Relaxed structures from a DFT study of these cases:
- (cyclopentadienyl)tris(dimethylamido)hafnium adsorbed on a full inhibitor layer of butanoic acid (bound by nPrCOOH + OH* → C4H7O2* + H2O; 3.4 per nm²) on amorphous SiO2 with 4.1 OH per nm²
- the reaction O-H* + HfCp(NMe2)3 → O-Hf(C5H5)(NMe2)2* + HNMe2 (HfCp(NMe2)3 = (cyclopentadienyl)tris(dimethylamido)hafnium) at a full inhibitor layer of butanoic acid (bound by nPrCOOH + OH* → C4H7O2* + H2O; 3.4 per nm²) on amorphous SiO2 with 4.1 OH per nm²
- the reaction [C4H7O2]* + HfCp(NMe2)3 → NMe2* + [C4H7O2]Hf(C5H5)(NMe2)2 (HfCp(NMe2)3 = (cyclopentadienyl)tris(dimethylamido)hafnium) at a full inhibitor layer of butanoic acid (bound by nPrCOOH + OH* → C4H7O2* + H2O; 3.4 per nm²) on amorphous SiO2 with 4.1 OH per nm²
- (cyclopentadienyl)tris(dimethylamido)hafnium adsorbed on a full inhibitor layer of butanoic acid (bound by nPrCOOH + OH* → C4H7O2* + H2O; 3.4 per nm²), less one molecule per cell, on amorphous SiO2 with 4.1 OH per nm²
- the reaction O-H* + HfCp(NMe2)3 → O-Hf(C5H5)(NMe2)2* + HNMe2 (HfCp(NMe2)3 = (cyclopentadienyl)tris(dimethylamido)hafnium) at a full inhibitor layer of butanoic acid (bound by nPrCOOH + OH* → C4H7O2* + H2O; 3.4 per nm²), less one molecule per cell, on amorphous SiO2 with 4.1 OH per nm²
- the reaction [C4H7O2]* + HfCp(NMe2)3 → NMe2* + [C4H7O2]Hf(C5H5)(NMe2)2 (HfCp(NMe2)3 = (cyclopentadienyl)tris(dimethylamido)hafnium) at a full inhibitor layer of butanoic acid (bound by nPrCOOH + OH* → C4H7O2* + H2O; 3.4 per nm²), less one molecule per cell, on amorphous SiO2 with 4.1 OH per nm²

They can include metastable forms and reference structures, such as a clean host or a free molecule. Learned potentials proposed many of the starting structures, and made any amorphous part.

A slab (C31H65HfN3O65Si29), relaxed in r2SCAN+rVV10 with the first 34 atoms held:
194
Lattice="12.0481 0 0 -0.1842 12.0409 0 0 0 30" pbc="T T F"
H 6.495 8.504 6
H 1.397 2.37 6.221
H 5.891 4.253 6.189
H 11.44 11.547 6.236
O 0.269 11.591 6.618
O 0.771 2.226 6.933
O 8.161 3.645 7.092
H 10.633 4.226 7.212
Si 6.606 3.958 7.436
Si 6.571 8.685 7.449
Si 0.771 0.764 7.654
O 7.192 10.182 7.744
H 2.94 4.14 7.884
Si 9.444 3.98 8.027
O 5.941 2.668 8.148
O 7.549 7.546 8.092
O 5.076 8.57 8.086
O 2.237 0.405 8.21
O 6.488 5.182 8.481
O 9.145 0.083 8.704
O 11.695 0.874 8.784
O 9.067 5.368 8.81
O 3.884 10.753 8.875
O 9.703 2.679 8.951
Si 7.654 6.183 8.968
Si 7.948 10.878 9.001
Si 3.326 0.06 9.346
Si 10.2 1.178 9.301
Si 4.285 9.267 9.312
O 8.806 9.659 9.647
O 2.968 8.441 9.835
O 6.863 11.426 10.101
O 5.329 9.28 10.562
O 2.308 11.819 10.685
Si 3.012 4.297 9.331
O 3.011 5.892 9.469
O 4.469 1.164 9.657
Si 5.357 2.514 9.657
O 4.38 3.746 9.989
O 1.803 3.596 10.157
O 7.309 6.456 10.516
Si 2.856 7.025 10.578
O 6.542 2.619 10.765
O 10.343 1.107 10.903
Si 9.18 9.48 11.224
O 1.415 6.793 11.295
O 10.653 10.023 11.521
O 11.737 3.288 11.564
O 4.134 7.037 11.588
Si 1.307 3.313 11.675
O 9.012 7.962 11.738
Si 7.097 11.499 11.711
O 9.04 3.186 11.753
Si 10.452 2.378 11.912
Si 4.989 8.393 11.926
Si 7.603 2.454 11.972
Si 7.683 7.06 11.959
Si 1.982 0.282 12.129
O 7.946 0.877 12.069
O 8.136 10.346 12.094
O 1.958 1.918 12.219
O 0.287 11.83 12.312
O 6.42 7.926 12.526
O 1.721 4.572 12.648
O 5.841 11.356 12.728
Si 1.191 6.113 12.753
Si 11.395 10.639 12.82
O 4.03 9.248 12.903
O 8.044 5.886 12.997
O 2.734 11.584 13.222
O 10.718 1.839 13.405
O 7.045 2.849 13.442
O 11.722 6.094 13.356
O 0.221 9.386 13.362
O 1.916 7.186 13.749
O 10.291 11.277 13.859
Si 3.349 10.28 13.957
Si 1.128 8.496 14.362
Si 5.868 11.424 14.369
Si 10.212 0.733 14.453
Si 8.541 5.64 14.506
O 9.137 4.151 14.645
Si 7.319 1.995 14.805
O 7.135 10.483 14.833
O 6.141 0.89 14.887
O 8.695 1.117 14.852
Si 11.294 6.497 14.878
O 9.703 6.714 14.921
O 2.295 9.467 14.89
O 4.511 10.794 14.942
H 2.371 2.059 14.953
O 0.686 11.901 15.262
O 7.19 5.967 15.408
O 0.042 7.829 15.387
H 9.279 9.327 15.372
H 9.621 3.918 15.466
H 4.604 6.693 15.715
O 11.043 0.931 15.87
C 2.681 2.465 15.918
H 3.746 2.694 15.86
H 4.751 4.954 15.894
O 11.73 5.264 15.866
H 7.981 8.325 15.929
C 0.295 0.59 16.033
O 7.108 2.954 16.096
H 2.142 3.404 16.076
C 7.588 10.345 16.106
C 8.561 9.214 16.19
C 4.636 5.886 16.453
H 2.471 5.837 16.61
H 2.929 0.535 16.837
C 7.185 5.866 16.756
C 2.414 1.477 17.046
O 10.524 3.767 16.971
C 11.184 4.777 17.011
H 4.236 8.874 17.044
H 11.111 10.033 17.028
O 7.201 11.038 17.014
C 0.924 1.203 17.249
C 3.348 5.851 17.263
C 6.779 2.604 17.394
O 8.203 5.648 17.376
C 5.837 6.074 17.372
H 3.945 10.567 17.431
H 8.333 1.181 17.539
H 0.37 2.107 17.509
H 1.902 8.393 17.514
C 9.246 9.056 17.534
H 9.683 8.055 17.574
H 9.896 11.116 17.725
O 5.696 2.88 17.825
H 5.84 7.088 17.794
C 10.318 10.11 17.778
H 3.32 4.953 17.888
H 3.275 6.724 17.919
C 4.219 9.6 17.873
H 1.611 10.074 17.946
H 2.83 1.861 17.981
H 11.261 6.609 18.02
H 0.767 0.492 18.071
C 7.911 1.988 18.147
H 8.697 2.752 18.193
H 5.785 5.397 18.227
C 11.49 5.559 18.245
H 8.491 9.095 18.324
H 5.23 9.692 18.275
H 0.53 5.541 18.388
C 1.945 9.105 18.352
H 10.777 9.991 18.762
N 3.276 9.201 18.908
H 1.219 8.786 19.101
H 9.684 4.934 19.189
H 3.159 11.847 19.345
H 6.784 0.691 19.424
C 7.53 1.485 19.529
C 10.728 5.079 19.472
H 9.206 0.13 19.749
H 11.112 4.102 19.776
H 7.355 7.563 19.828
H 7.051 2.294 20.088
H 7.623 9.983 20.054
H 4.377 0.986 20.163
C 3.609 0.216 20.32
C 8.747 0.967 20.281
H 10.398 7.039 20.332
H 9.504 1.749 20.389
H 2.105 6.617 20.374
H 5.9 6.781 20.437
C 10.818 6.071 20.623
C 6.62 7.573 20.648
H 2.722 0.724 20.733
N 5.97 8.862 20.764
Hf 3.945 9.203 20.834
H 11.849 6.235 20.942
C 6.963 9.906 20.932
H 6.486 10.876 21.065
C 2.398 7.199 21.235
N 3.897 11.205 21.196
H 8.481 0.617 21.281
H 0.825 8.78 21.344
H 10.258 5.717 21.488
H 7.167 7.302 21.567
C 1.734 8.345 21.735
H 7.609 9.715 21.805
H 4.253 6.175 21.909
C 3.54 6.975 22.031
H 5.267 0.43 22.403
C 4.277 11.727 22.491
C 2.469 8.828 22.845
H 3.62 0.18 23.003
C 3.589 7.984 23.024
H 4.643 10.93 23.147
H 2.219 9.691 23.442
H 4.35 8.085 23.784

A slab (C31H65HfN3O65Si29), relaxed in r2SCAN+rVV10 with the first 34 atoms held:
194
Lattice="12.0481 0 0 -0.1842 12.0409 0 0 0 30" pbc="T T F"
H 6.495 8.504 6
H 1.397 2.37 6.221
H 5.891 4.253 6.189
H 11.44 11.547 6.236
O 0.269 11.591 6.618
O 0.771 2.226 6.933
O 8.161 3.645 7.092
H 10.633 4.226 7.212
Si 6.606 3.958 7.436
Si 6.571 8.685 7.449
Si 0.771 0.764 7.654
O 7.192 10.182 7.744
H 2.94 4.14 7.884
Si 9.444 3.98 8.027
O 5.941 2.668 8.148
O 7.549 7.546 8.092
O 5.076 8.57 8.086
O 2.237 0.405 8.21
O 6.488 5.182 8.481
O 9.145 0.083 8.704
O 11.695 0.874 8.784
O 9.067 5.368 8.81
O 3.884 10.753 8.875
O 9.703 2.679 8.951
Si 7.654 6.183 8.968
Si 7.948 10.878 9.001
Si 3.326 0.06 9.346
Si 10.2 1.178 9.301
Si 4.285 9.267 9.312
O 8.806 9.659 9.647
O 2.968 8.441 9.835
O 6.863 11.426 10.101
O 5.329 9.28 10.562
O 2.308 11.819 10.685
Si 3.013 4.299 9.329
O 3.017 5.895 9.463
O 4.47 1.162 9.656
Si 5.356 2.513 9.658
O 4.379 3.745 9.989
O 1.801 3.607 10.154
O 7.299 6.457 10.512
Si 2.857 7.023 10.575
O 6.533 2.613 10.777
O 10.336 1.109 10.904
Si 9.182 9.475 11.223
O 1.413 6.792 11.283
O 11.726 3.295 11.544
O 10.647 10.03 11.532
O 4.135 7.033 11.585
Si 1.296 3.318 11.668
O 9.014 7.955 11.725
Si 7.101 11.488 11.717
O 9.027 3.188 11.754
Si 10.444 2.388 11.902
Si 4.989 8.389 11.924
Si 7.597 2.445 11.981
Si 7.681 7.058 11.95
Si 1.979 0.286 12.125
O 7.944 0.868 12.073
O 8.141 10.338 12.098
O 1.948 1.923 12.209
O 0.283 11.833 12.288
O 6.421 7.927 12.523
O 1.698 4.577 12.648
Si 1.175 6.121 12.742
Si 11.392 10.654 12.824
O 5.876 11.321 12.773
O 4.025 9.238 12.902
O 8.044 5.877 12.98
O 2.746 11.581 13.2
O 11.7 6.117 13.333
O 10.708 1.865 13.398
O 0.22 9.403 13.365
O 7.053 2.822 13.461
O 1.904 7.193 13.737
Si 3.349 10.28 13.949
O 10.325 11.306 13.892
Si 1.123 8.502 14.358
Si 5.887 11.378 14.415
Si 10.243 0.768 14.472
Si 8.5 5.717 14.514
H 2.793 2.032 14.631
O 9.087 4.233 14.742
Si 7.334 1.978 14.827
Si 11.258 6.531 14.847
O 6.185 0.847 14.933
O 8.728 1.133 14.902
O 9.671 6.805 14.883
O 2.283 9.482 14.888
O 7.164 10.461 14.946
O 4.503 10.777 14.948
O 0.985 0.187 15.076
O 7.138 6.119 15.353
H 4.581 6.497 15.383
O 0.037 7.834 15.38
C 3.071 2.547 15.549
H 2.631 3.549 15.518
H 4.156 2.66 15.552
H 9.514 4.043 15.601
O 11.621 5.263 15.823
C 0.42 0.909 15.86
O 11.111 1.039 15.858
H 8.663 8.694 15.931
O 7.074 2.981 16.081
H 4.74 4.894 16.083
C 4.569 5.944 16.326
C 7.291 10.255 16.288
H 2.409 5.764 16.357
H 9.381 10.188 16.441
C 8.539 9.511 16.645
C 7.075 6.1 16.706
H 3.003 0.761 16.759
C 2.606 1.781 16.779
C 1.092 1.722 16.918
H 0.634 2.716 16.912
H 0.515 10.413 16.917
C 3.219 6.103 17.008
C 11.139 4.992 17.073
O 6.461 10.658 17.067
O 10.438 4.025 17.233
C 5.708 6.429 17.221
H 3.024 7.148 17.264
H 5.66 7.522 17.329
C 6.891 2.775 17.425
O 8.054 5.863 17.376
H 8.809 1.893 17.624
H 7.448 0.781 17.708
H 3.005 2.248 17.683
H 11.466 6.959 17.736
H 2.562 9.404 17.709
H 0.808 1.274 17.878
H 3.18 5.516 17.931
C 0.101 10.373 17.935
C 7.807 1.762 18.048
O 6.049 3.408 17.996
H 11.564 9.44 17.998
H 11.457 11.207 18.048
C 11.597 5.943 18.129
C 8.573 9.013 18.086
H 0.638 5.829 18.207
H 5.639 6.003 18.224
H 9.436 8.347 18.183
H 7.697 8.388 18.273
H 4.768 0.671 18.429
H 1.501 8.344 18.652
C 2.053 9.296 18.68
N 1.148 10.408 18.932
H 9.475 10.794 18.941
H 3.916 11.16 18.927
C 8.644 10.112 19.138
H 11.048 0.9 19.187
H 7.724 10.695 19.157
C 4.439 0.088 19.3
H 9.831 5.841 19.327
C 10.912 5.789 19.475
H 2.814 9.218 19.459
C 7.829 1.837 19.569
H 4.223 2.669 19.586
H 9.57 3.103 19.747
H 8.048 3.99 19.701
H 6.802 1.803 19.937
H 11.119 4.796 19.882
H 5.14 11.95 19.929
N 3.39 0.778 20.041
H 8.334 0.945 19.952
C 11.545 0.881 20.147
H 0.759 2.711 20.075
C 8.531 3.087 20.079
H 11.172 7.866 20.054
H 8.792 9.683 20.131
C 3.848 2.092 20.442
C 11.379 6.865 20.445
Hf 1.562 11.702 20.486
C 0.402 1.852 20.626
H 0.409 6.802 20.618
H 3.051 2.661 20.921
H 10.555 11.072 21.095
H 4.682 2.021 21.159
H 8.526 3.123 21.17
C 11.182 11.948 21.161
H 10.88 6.773 21.411
H 0.767 9.147 21.664
N 2.452 10.399 21.776
C 0.786 1.483 21.936
H 2.276 8.307 22.036
C 1.71 9.236 22.212
H 4.234 11.424 22.167
C 0.111 0.283 22.269
H 4.351 9.661 22.331
C 3.698 10.532 22.495
H 1.482 2.011 22.572
H 0.017 11.783 23.199
H 1.474 9.272 23.288
H 3.538 10.61 23.582

A slab (C31H65HfN3O65Si29), relaxed in r2SCAN+rVV10 with the first 34 atoms held:
194
Lattice="12.0481 0 0 -0.1842 12.0409 0 0 0 30" pbc="T T F"
H 6.495 8.504 6
H 1.397 2.37 6.221
H 5.891 4.253 6.189
H 11.44 11.547 6.236
O 0.269 11.591 6.618
O 0.771 2.226 6.933
O 8.161 3.645 7.092
H 10.633 4.226 7.212
Si 6.606 3.958 7.436
Si 6.571 8.685 7.449
Si 0.771 0.764 7.654
O 7.192 10.182 7.744
H 2.94 4.14 7.884
Si 9.444 3.98 8.027
O 5.941 2.668 8.148
O 7.549 7.546 8.092
O 5.076 8.57 8.086
O 2.237 0.405 8.21
O 6.488 5.182 8.481
O 9.145 0.083 8.704
O 11.695 0.874 8.784
O 9.067 5.368 8.81
O 3.884 10.753 8.875
O 9.703 2.679 8.951
Si 7.654 6.183 8.968
Si 7.948 10.878 9.001
Si 3.326 0.06 9.346
Si 10.2 1.178 9.301
Si 4.285 9.267 9.312
O 8.806 9.659 9.647
O 2.968 8.441 9.835
O 6.863 11.426 10.101
O 5.329 9.28 10.562
O 2.308 11.819 10.685
Si 3.012 4.298 9.331
O 3.009 5.893 9.47
O 4.469 1.164 9.658
Si 5.357 2.514 9.657
O 4.38 3.746 9.989
O 1.803 3.595 10.156
O 7.306 6.464 10.513
Si 2.853 7.024 10.58
O 6.545 2.619 10.761
O 10.343 1.106 10.905
Si 9.194 9.484 11.219
O 1.411 6.785 11.295
O 10.666 10.033 11.511
O 11.741 3.282 11.568
O 4.134 7.036 11.587
Si 1.311 3.31 11.676
O 9.023 7.967 11.727
Si 7.104 11.491 11.713
O 9.041 3.182 11.756
Si 10.454 2.376 11.916
Si 4.99 8.392 11.924
Si 7.602 2.451 11.97
Si 7.689 7.072 11.95
Si 1.995 0.283 12.133
O 7.94 0.873 12.071
O 8.156 10.351 12.093
O 1.97 1.92 12.221
O 0.298 11.837 12.323
O 6.424 7.935 12.521
O 1.724 4.569 12.65
O 5.867 11.316 12.749
Si 1.189 6.108 12.757
Si 11.399 10.645 12.818
O 4.026 9.245 12.898
O 8.059 5.9 12.982
O 2.754 11.592 13.226
O 10.716 1.843 13.413
O 7.038 2.842 13.437
O 11.726 6.075 13.38
O 0.221 9.387 13.354
O 1.92 7.189 13.738
O 10.293 11.284 13.855
Si 3.359 10.278 13.958
Si 1.132 8.498 14.351
Si 5.891 11.39 14.39
Si 10.209 0.735 14.459
Si 8.53 5.683 14.504
O 9.103 4.192 14.667
Si 7.31 1.994 14.803
O 6.153 0.867 14.882
O 8.697 1.13 14.87
H 2.322 2.119 14.923
Si 11.289 6.5 14.897
O 9.703 6.744 14.931
O 2.294 9.471 14.883
O 7.173 10.463 14.882
O 4.527 10.763 14.953
O 0.693 11.896 15.261
O 7.173 6.071 15.368
O 0.054 7.83 15.379
H 9.565 3.987 15.517
H 4.579 6.853 15.539
H 9.394 9.568 15.622
H 4.749 5.117 15.723
H 3.67 2.827 15.816
O 11.043 0.916 15.879
C 2.62 2.54 15.886
O 11.756 5.312 15.925
C 0.301 0.584 16.032
H 2.036 3.452 16.046
O 7.057 2.981 16.064
C 7.532 10.409 16.191
H 2.424 5.926 16.339
C 4.591 6.045 16.277
H 8.266 8.462 16.338
C 8.675 9.475 16.439
C 7.106 5.965 16.712
H 2.956 0.617 16.789
O 10.422 3.826 16.923
C 2.411 1.537 17.014
C 11.31 4.643 17.008
C 3.271 5.982 17.026
H 3.828 9.01 17.033
O 6.948 11.044 17.037
C 0.936 1.207 17.241
C 5.743 6.251 17.256
C 6.73 2.727 17.378
O 8.078 5.676 17.374
H 0.356 2.087 17.523
H 11.08 8.435 17.504
H 8.043 1.092 17.595
H 5.75 7.285 17.629
H 3.471 10.625 17.636
H 3.254 5.093 17.664
H 3.142 6.856 17.669
H 1.513 8.334 17.746
O 5.693 3.137 17.817
C 9.311 9.656 17.81
H 9.859 10.605 17.83
H 2.828 1.929 17.946
C 3.852 9.638 17.936
H 0.823 0.484 18.06
C 7.8 2.012 18.137
H 8.698 2.637 18.073
H 1.058 4.633 18.054
H 5.629 5.615 18.135
H 9.687 7.552 18.149
C 10.23 8.502 18.184
H 4.892 9.762 18.239
C 0.025 4.944 18.257
H 0.073 6.036 18.352
H 1.258 9.969 18.358
C 1.666 8.98 18.626
H 8.517 9.75 18.553
N 3.056 9.069 19.009
H 9.446 4.89 19.228
H 10.617 8.629 19.197
H 11.359 3.22 19.31
H 1.054 8.586 19.442
C 11.518 4.283 19.511
H 7.388 7.775 19.459
H 6.529 1.081 19.588
C 7.43 1.702 19.576
H 6.814 10.24 19.593
H 1.992 6.175 19.686
H 8.811 0.048 19.799
C 10.221 4.92 19.994
H 7.173 2.632 20.092
H 4.501 5.412 20.202
C 8.568 0.991 20.295
H 9.472 1.606 20.302
H 0.232 4.345 20.292
H 10.381 5.969 20.26
C 6.878 7.658 20.428
H 6.475 6.645 20.458
H 2.166 11.186 20.505
C 2.519 6.335 20.613
N 5.839 8.649 20.612
C 6.419 9.986 20.586
Hf 3.811 8.515 20.82
H 5.671 10.739 20.841
H 9.844 4.408 20.881
C 3.853 5.95 20.879
H 7.654 7.741 21.205
H 8.308 0.765 21.33
H 7.249 10.071 21.305
C 2.534 11.31 21.524
H 3.265 0.225 21.573
C 2.02 7.007 21.752
H 1.036 7.44 21.86
N 3.384 10.2 21.89
C 4.177 6.379 22.189
H 1.667 11.405 22.196
H 5.129 6.248 22.681
C 3.047 7.032 22.728
C 3.917 10.359 23.225
H 4.482 11.299 23.32
H 4.604 9.544 23.473
H 2.977 7.484 23.706
H 3.127 10.377 23.993

A slab (C20H42O65Si29), relaxed in r2SCAN+rVV10 with the first 34 atoms held:
156
Lattice="12.0481 0 0 -0.1842 12.0409 0 0 0 30" pbc="T T F"
H 6.495 8.504 6
H 1.397 2.37 6.221
H 5.891 4.253 6.189
H 11.44 11.547 6.235
O 0.269 11.591 6.618
O 0.771 2.226 6.933
O 8.161 3.645 7.092
H 10.633 4.226 7.212
Si 6.606 3.958 7.436
Si 6.571 8.685 7.449
Si 0.771 0.764 7.654
O 7.192 10.182 7.744
H 2.94 4.14 7.884
Si 9.444 3.98 8.027
O 5.941 2.668 8.148
O 7.549 7.546 8.092
O 5.076 8.57 8.086
O 2.237 0.405 8.21
O 6.488 5.182 8.481
O 9.145 0.083 8.704
O 11.695 0.874 8.784
O 9.067 5.368 8.81
O 3.884 10.753 8.875
O 9.703 2.679 8.951
Si 7.654 6.183 8.968
Si 7.948 10.878 9.001
Si 3.326 0.06 9.346
Si 10.2 1.178 9.301
Si 4.285 9.267 9.312
O 8.806 9.659 9.647
O 2.968 8.441 9.835
O 6.863 11.426 10.101
O 5.329 9.28 10.562
O 2.308 11.819 10.685
Si 3.012 4.298 9.331
O 3.01 5.893 9.47
O 4.469 1.164 9.658
Si 5.357 2.514 9.656
O 4.381 3.746 9.988
O 1.804 3.597 10.158
O 7.308 6.462 10.514
Si 2.853 7.025 10.58
O 6.545 2.617 10.759
O 10.343 1.107 10.905
Si 9.192 9.483 11.22
O 1.41 6.788 11.294
O 10.664 10.034 11.51
O 11.741 3.283 11.567
O 4.132 7.037 11.589
Si 1.311 3.312 11.677
O 9.024 7.966 11.729
Si 7.103 11.49 11.714
O 9.039 3.183 11.752
Si 10.453 2.379 11.913
Si 4.99 8.392 11.925
Si 7.603 2.449 11.967
Si 7.69 7.07 11.952
Si 1.994 0.286 12.132
O 7.943 0.872 12.07
O 8.153 10.348 12.093
O 1.972 1.923 12.224
O 0.294 11.845 12.307
O 6.425 7.932 12.521
O 1.718 4.573 12.653
Si 1.184 6.113 12.756
Si 11.4 10.653 12.811
O 5.869 11.317 12.754
O 4.028 9.245 12.902
O 8.063 5.898 12.984
O 2.753 11.589 13.222
O 0.233 9.404 13.346
O 10.712 1.849 13.411
O 7.037 2.84 13.434
O 11.719 6.084 13.377
O 1.913 7.194 13.738
O 10.295 11.288 13.852
Si 3.36 10.28 13.96
Si 1.13 8.507 14.349
Si 5.892 11.39 14.396
Si 10.208 0.74 14.456
Si 8.526 5.664 14.506
O 9.105 4.173 14.66
Si 7.31 1.996 14.801
O 6.156 0.868 14.887
O 8.697 1.13 14.873
Si 11.292 6.508 14.896
O 2.294 9.475 14.89
O 7.17 10.464 14.895
H 2.434 2.131 14.983
O 9.702 6.716 14.952
O 4.525 10.767 14.957
O 0.703 11.962 15.188
O 7.168 6.058 15.365
H 4.655 6.559 15.398
O 0.039 7.851 15.37
H 9.586 3.984 15.503
H 9.457 9.735 15.782
O 11.047 0.923 15.875
H 3.873 2.591 15.896
O 11.811 5.34 15.928
C 0.314 0.614 15.992
C 2.794 2.443 15.965
O 7.05 2.993 16.053
H 8.334 8.468 16.134
H 2.343 3.415 16.195
H 4.577 4.999 16.205
C 7.497 10.389 16.213
C 4.568 6.078 16.376
H 2.404 6.2 16.436
C 8.646 9.464 16.466
C 7.096 5.992 16.712
H 2.927 0.455 16.783
O 10.465 3.843 16.894
C 2.462 1.411 17.036
C 11.374 4.635 16.988
C 3.264 6.487 17.045
O 6.895 11.009 17.056
C 0.959 1.207 17.21
C 5.771 6.444 17.243
H 3.215 7.569 17.199
H 5.838 7.537 17.344
C 6.769 2.78 17.382
O 8.041 5.638 17.38
H 0.441 2.137 17.452
H 7.974 1.065 17.609
H 11.063 8.59 17.569
O 5.77 3.245 17.853
H 9.803 7.402 17.935
C 9.097 9.447 17.918
H 0.746 0.519 18.038
H 2.884 1.724 17.994
H 8.766 2.58 17.973
H 1.141 4.534 18.006
H 3.162 6.006 18.022
C 7.83 2.027 18.115
C 0.121 4.867 18.233
C 10.175 8.401 18.175
H 9.463 10.443 18.188
H 5.676 6.037 18.251
H 0.206 5.951 18.374
H 8.232 9.262 18.559
H 11.438 3.119 19.235
H 9.535 4.789 19.201
H 10.474 8.402 19.225
C 11.605 4.175 19.466
C 7.522 1.815 19.587
H 6.583 1.265 19.68
H 8.796 0.081 19.822
C 10.312 4.807 19.965
H 7.36 2.786 20.063
H 9.588 1.61 20.214
H 10.474 5.849 20.25
C 8.645 1.06 20.282
H 0.318 4.206 20.251
H 9.937 4.278 20.843
H 8.427 0.903 21.34

A slab (C20H42O65Si29), relaxed in r2SCAN+rVV10 with the first 34 atoms held:
156
Lattice="12.0481 0 0 -0.1842 12.0409 0 0 0 30" pbc="T T F"
H 6.495 8.504 6
H 1.397 2.37 6.221
H 5.891 4.253 6.189
H 11.44 11.547 6.236
O 0.269 11.591 6.618
O 0.771 2.226 6.933
O 8.161 3.645 7.092
H 10.633 4.226 7.212
Si 6.606 3.958 7.436
Si 6.571 8.685 7.449
Si 0.771 0.764 7.654
O 7.192 10.182 7.744
H 2.94 4.14 7.884
Si 9.444 3.98 8.027
O 5.941 2.668 8.148
O 7.549 7.546 8.092
O 5.076 8.57 8.086
O 2.237 0.405 8.21
O 6.488 5.182 8.481
O 9.145 0.083 8.704
O 11.695 0.874 8.784
O 9.067 5.368 8.81
O 3.884 10.753 8.875
O 9.703 2.679 8.951
Si 7.654 6.183 8.968
Si 7.948 10.878 9.001
Si 3.326 0.06 9.346
Si 10.2 1.178 9.301
Si 4.285 9.267 9.312
O 8.806 9.659 9.647
O 2.968 8.441 9.835
O 6.863 11.426 10.101
O 5.329 9.28 10.562
O 2.308 11.819 10.685
Si 3.016 4.295 9.331
O 3.021 5.891 9.464
O 4.47 1.162 9.656
Si 5.358 2.511 9.656
O 4.384 3.744 9.99
O 1.807 3.594 10.156
O 7.304 6.458 10.513
Si 2.86 7.022 10.572
O 6.546 2.61 10.76
O 10.345 1.109 10.904
Si 9.177 9.478 11.225
O 1.414 6.787 11.278
O 10.646 10.027 11.53
O 11.739 3.29 11.56
O 4.133 7.036 11.587
Si 1.309 3.31 11.674
O 9.013 7.959 11.734
Si 7.095 11.496 11.713
O 9.036 3.184 11.753
Si 10.453 2.383 11.91
Si 4.989 8.391 11.926
Si 7.603 2.444 11.969
Si 7.682 7.058 11.955
Si 1.985 0.28 12.132
O 7.955 0.869 12.067
O 8.128 10.338 12.095
O 1.959 1.917 12.224
O 0.289 11.827 12.303
O 6.419 7.924 12.525
O 1.723 4.573 12.644
Si 1.19 6.113 12.737
O 5.845 11.359 12.742
Si 11.39 10.647 12.825
O 4.033 9.242 12.91
O 8.045 5.88 12.985
O 2.74 11.576 13.22
O 11.718 6.095 13.332
O 10.718 1.851 13.405
O 7.028 2.827 13.434
O 0.208 9.395 13.38
O 1.911 7.193 13.729
O 10.299 11.294 13.872
Si 3.351 10.274 13.964
Si 1.123 8.492 14.361
Si 5.872 11.409 14.385
Si 10.215 0.752 14.459
Si 8.533 5.631 14.497
O 9.118 4.14 14.632
Si 7.315 1.997 14.808
O 7.148 10.465 14.832
O 6.157 0.871 14.918
O 8.699 1.132 14.867
Si 11.297 6.478 14.861
O 9.709 6.69 14.921
O 2.286 9.467 14.895
O 4.511 10.781 14.957
O 0.908 0.014 15.196
H 2.434 2.27 15.172
O 7.194 6.003 15.391
O 0.044 7.806 15.383
H 9.322 9.404 15.389
H 9.607 3.926 15.462
H 4.736 6.722 15.485
O 11.77 5.24 15.826
O 11.043 0.964 15.879
H 8.106 8.295 15.924
C 0.305 0.661 16.019
O 7.066 3.002 16.059
H 4.655 5.094 16.133
C 7.541 10.271 16.117
C 2.761 2.521 16.184
H 3.838 2.687 16.157
C 8.607 9.227 16.198
C 4.647 6.15 16.412
H 2.289 3.468 16.465
H 2.485 6.268 16.473
C 7.176 5.998 16.746
H 2.889 0.48 16.864
O 10.475 3.783 16.899
C 11.291 4.672 16.956
H 11.094 10.187 17.021
O 7.032 10.853 17.043
C 3.341 6.493 17.113
C 2.41 1.414 17.171
C 0.906 1.187 17.289
C 5.853 6.426 17.306
C 6.831 2.774 17.396
O 8.158 5.713 17.391
H 3.293 7.554 17.374
H 7.784 0.904 17.522
H 5.939 7.504 17.505
C 9.292 9.115 17.549
H 0.369 2.094 17.578
H 9.79 8.143 17.599
H 9.826 11.214 17.706
C 10.302 10.233 17.774
H 8.818 2.276 17.857
O 5.916 3.333 17.93
C 7.82 1.865 18.049
H 3.234 5.916 18.036
H 0.677 0.441 18.061
H 2.805 1.662 18.16
H 0.923 4.99 18.169
C 11.894 5.196 18.215
H 11.822 6.29 18.178
H 5.752 5.937 18.276
H 8.536 9.121 18.338
H 10.768 10.157 18.759
H 10.184 4.817 19.441
C 7.572 1.657 19.533
H 11.386 3.547 19.486
C 11.26 4.633 19.476
H 8.3 11.739 19.637
H 6.552 1.29 19.675
H 9.597 1.022 19.989
H 7.626 2.62 20.047
C 8.57 0.672 20.125
C 11.87 5.246 20.729
H 0.899 5.067 20.773
H 11.713 6.327 20.752
H 8.404 0.53 21.194
H 11.423 4.827 21.63
